Relaxed structures: Fm-3m Al(111) on Pm-3n Nb3Pt(111)

7 cells of Al(111) on 1 of Nb3Pt(111), with [2-31] along [10-1]; the film is strained by −2.0% and −2.0% in the plane and +1.8% along its normal. The learned potential PET-MAD placed the film on the substrate, for up to three pairs of terminations. DFT then relaxed up to 6 Å on each side of the interface, with the rest of the substrate held and the rest of the film rigid, and the same atoms of each slab alone.

The interface (Al42Nb24Pt8), relaxed in r2SCAN+rVV10:
74
Lattice="7.2961 0 0 -3.648 6.3186 0 0 0 38.4" pbc="T T F"
Nb 1.712 0.264 7.068
Nb 6.216 1.357 7.07
Nb 3.013 4.706 7.066
Pt 3.644 2.106 7.675
Nb 0.807 2.616 8.309
Nb -1.799 4.307 8.311
Nb 0.985 5.72 8.303
Pt 0.003 0.003 9.307
Nb 2.764 0.491 9.812
Nb 5.481 2.147 9.814
Nb 2.691 3.681 9.814
Pt -0.002 4.213 10.598
Nb 5.438 0.004 11.338
Nb 0.93 1.607 11.337
Nb 4.572 4.71 11.342
Pt 3.648 2.106 12.052
Nb -0.923 2.613 12.813
Nb 1.853 4.215 12.818
Nb -0.925 5.817 12.815
Pt 0.004 0.004 13.532
Nb 4.558 0.509 14.329
Nb 1.807 2.121 14.336
Nb 4.578 3.695 14.332
Pt -0.002 4.213 14.989
Nb 1.834 0.01 15.761
Nb 6.372 1.584 15.762
Nb 2.741 4.729 15.758
Pt 3.65 2.103 16.498
Nb 0.795 2.698 17.327
Nb -1.716 4.281 17.328
Nb 0.919 5.66 17.326
Pt 0.001 0.004 17.974
Al 2.621 0.731 18.494
Al 5.353 1.902 18.497
Al 2.972 3.684 18.493
Al -0.002 4.214 19.581
Al 0.572 1.587 19.923
Al -2.56 5.034 19.925
Al 1.987 6.014 19.923
Al 3.632 2.097 20.966
Al 1.609 0.352 22.083
Al 6.164 1.221 22.079
Al 1.067 3.03 22.089
Al -1.581 3.864 22.1
Al 3.142 4.729 22.074
Al 0.467 5.736 22.091
Al 4.677 0.893 24.407
Al 2.071 1.796 24.407
Al -0.535 2.699 24.407
Al 4.156 3.601 24.407
Al 1.55 4.504 24.407
Al -1.056 5.407 24.407
Al 3.634 6.309 24.407
Al 3.113 0.592 26.744
Al 0.508 1.495 26.744
Al 5.198 2.398 26.744
Al 2.592 3.3 26.744
Al -0.014 4.203 26.744
Al -2.619 5.106 26.744
Al 2.071 6.008 26.744
Al 1.547 0.297 29.073
Al 6.238 1.2 29.073
Al 3.632 2.103 29.073
Al 1.026 3.006 29.073
Al -1.579 3.908 29.073
Al 3.111 4.811 29.073
Al 0.505 5.713 29.073
Al 4.67 0.901 31.427
Al 2.064 1.803 31.427
Al -0.542 2.706 31.427
Al 4.148 3.609 31.427
Al 1.543 4.511 31.427
Al -1.063 5.414 31.427
Al 3.627 6.317 31.427

The strained slab of Fm-3m Al(111) alone (Al42), relaxed in r2SCAN+rVV10:
42
Lattice="7.2961 0 0 -3.648 6.3186 0 0 0 25.6" pbc="T T F"
Al 3.126 0.604 6.951
Al 0.521 1.507 6.951
Al 5.211 2.409 6.951
Al 2.605 3.312 6.951
Al -0.001 4.215 6.951
Al -2.606 5.117 6.951
Al 2.084 6.02 6.951
Al 1.561 0.307 9.298
Al 6.251 1.209 9.298
Al 3.645 2.112 9.298
Al 1.039 3.014 9.298
Al -1.566 3.917 9.298
Al 3.124 4.82 9.298
Al 0.518 5.723 9.298
Al 7.287 0.009 11.63
Al 4.682 0.912 11.63
Al 2.076 1.814 11.63
Al -0.53 2.717 11.63
Al 4.16 3.62 11.63
Al 1.555 4.522 11.63
Al -1.051 5.425 11.63
Al 3.118 0.611 13.966
Al 0.512 1.513 13.966
Al 5.203 2.416 13.966
Al 2.597 3.319 13.966
Al -0.009 4.221 13.966
Al -2.615 5.124 13.966
Al 2.076 6.027 13.966
Al 1.552 0.316 16.296
Al 6.243 1.219 16.296
Al 3.637 2.121 16.296
Al 1.031 3.024 16.296
Al -1.575 3.926 16.296
Al 3.116 4.829 16.296
Al 0.51 5.732 16.296
Al 7.28 0.016 18.649
Al 4.674 0.919 18.649
Al 2.069 1.822 18.649
Al -0.537 2.724 18.649
Al 4.153 3.627 18.649
Al 1.547 4.53 18.649
Al -1.058 5.432 18.649

The interface (Al42Nb24Pt8), relaxed in r2SCAN+rVV10:
74
Lattice="7.2961 0 0 -3.648 6.3186 0 0 0 38.4" pbc="T T F"
Pt -0.008 4.213 6.861
Nb 1.774 0.172 7.339
Nb 6.261 1.465 7.336
Nb 2.901 4.696 7.338
Pt 3.646 2.106 8.063
Nb 0.853 2.54 8.715
Nb -1.884 4.309 8.716
Nb 1.023 5.793 8.711
Pt 0.001 0.004 9.596
Nb 2.767 0.495 10.191
Nb 5.478 2.151 10.192
Nb 2.691 3.678 10.193
Pt -0.001 4.212 10.93
Nb 5.452 0.004 11.698
Nb 0.923 1.592 11.699
Nb 4.564 4.722 11.701
Pt 3.648 2.106 12.407
Nb -0.923 2.604 13.168
Nb 1.852 4.207 13.185
Nb -0.918 5.804 13.168
Pt 0.008 0.007 13.886
Nb 4.539 0.51 14.694
Nb 1.826 2.128 14.696
Nb 4.592 3.676 14.693
Pt -0.007 4.19 15.334
Nb 1.809 0.02 16.133
Nb 6.355 1.55 16.14
Nb 2.775 4.73 16.115
Pt 3.657 2.129 16.896
Nb 0.932 5.698 17.577
Nb 0.833 2.669 17.685
Nb -1.74 4.266 17.71
Al 3.623 6.306 18.185
Al 2.64 0.685 18.845
Al 5.381 1.807 18.949
Al 2.93 3.752 18.873
Al 0.127 4.317 19.908
Al 0.574 1.592 20.207
Al -2.506 5.002 20.237
Al 2.899 0.97 21.751
Al 5.535 1.907 21.871
Al 3.432 3.681 22.168
Al 1.358 5.545 22.171
Al 0.294 0.096 22.373
Al 0.867 2.873 22.387
Al -1.191 4.601 22.392
Al 4.499 0.729 24.604
Al -0.192 1.632 24.604
Al 2.414 2.534 24.604
Al 5.02 3.437 24.604
Al 0.329 4.34 24.604
Al 2.935 5.242 24.604
Al -1.755 6.145 24.604
Al 6.062 0.428 26.941
Al 1.372 1.331 26.941
Al 3.978 2.233 26.941
Al -0.713 3.136 26.941
Al 1.893 4.039 26.941
Al -2.797 4.941 26.941
Al -0.192 5.844 26.941
Al 0.333 0.122 29.27
Al 2.939 1.025 29.27
Al 5.545 1.927 29.27
Al 0.855 2.83 29.27
Al 3.46 3.733 29.27
Al -1.23 4.635 29.27
Al 1.376 5.538 29.27
Al 4.501 0.719 31.624
Al -0.189 1.622 31.624
Al 2.417 2.524 31.624
Al 5.023 3.427 31.624
Al 0.332 4.33 31.624
Al 2.938 5.232 31.624
Al -1.752 6.135 31.624
